Computed properties of Sr2AgO2Cl (R-3m)

Sr2AgO2Cl was built from Sr2AgO2Br (R-3m; itself a constructed crystal) by replacing Br by Cl.

How was it computed?
Structure relaxed by r2SCAN in the program VASP. Also run on that structure: G0W0@r2SCAN (VASP).

Computing times, on virtual CPUs of a shared AMD EPYC server
Method | k-points | One run
r2SCAN (VASP) | 7×7×7 | 4.2 min on 1 CPU
LAK (VASP) | 7×7×7 | 6.3 min on 1 CPU
HSE06 (VASP) | 4×4×4 | 2.8 min on 16 CPUs
G0W0@r2SCAN (VASP) | 4×4×4 | 20 min on 16 CPUs
One run is the wall time to compute the 6-atom cell from scratch, at fixed geometry with those k-points, plus any analysis of its bands, orbitals and charges, which differs between methods.

The G0W0@r2SCAN gap is rough, as its basis and k-mesh aren't fully converged. For the thermal conductivity, force constants were fitted to randomly displaced supercells, with k-meshes of their own, for the phonons' Boltzmann equation with three-phonon, four-phonon and isotope scattering. The crystal is perfect, ordered and at its 0 K volume, and conduction and scattering by electrons are left out. With r2SCAN or PBEsol, half of about 90 measured crystals came within a fifth and nine in ten within a factor of 2, not counting the softest and most anharmonic, for which no value is given. Where no program gave Born charges under r2SCAN, PBEsol's were used, which in eleven tests changed a value by up to 4%. A learned potential lacks long-range dipole forces, and is typically 10 to 25% from DFT.

What does the calculation predict?
Property | Method and value
Band gap (eV) | r2SCAN gives 3.27, G0W0@r2SCAN gives 4.64
Formation energy (eV/atom) | r2SCAN gives −2.305
Volume per atom (Å³) | r2SCAN gives 22.26
Mean lattice thermal conductivity at 300 K (W/(m K)) | r2SCAN gives 4.61

In r2SCAN the gap is indirect; the valence edge is mainly O p and Ag d; the conduction edge is mainly Ag d and O p.

What is known of its stability?
At 0 K, r2SCAN finds no imaginary vibration at the zone centre.

Where are the atoms?
The crystal is trigonal (R-3m). Its primitive cell in extended XYZ format, in Å:
6
Lattice="1.9942 3.454 0 -1.9942 3.454 0 0 -2.3027 9.6963" pbc="T T T"
O 0 0 2.034
O 0 4.605 7.662
Cl 0 2.303 4.848
Sr 0 0 6.983
Sr 0 4.605 2.713
Ag 0 0 0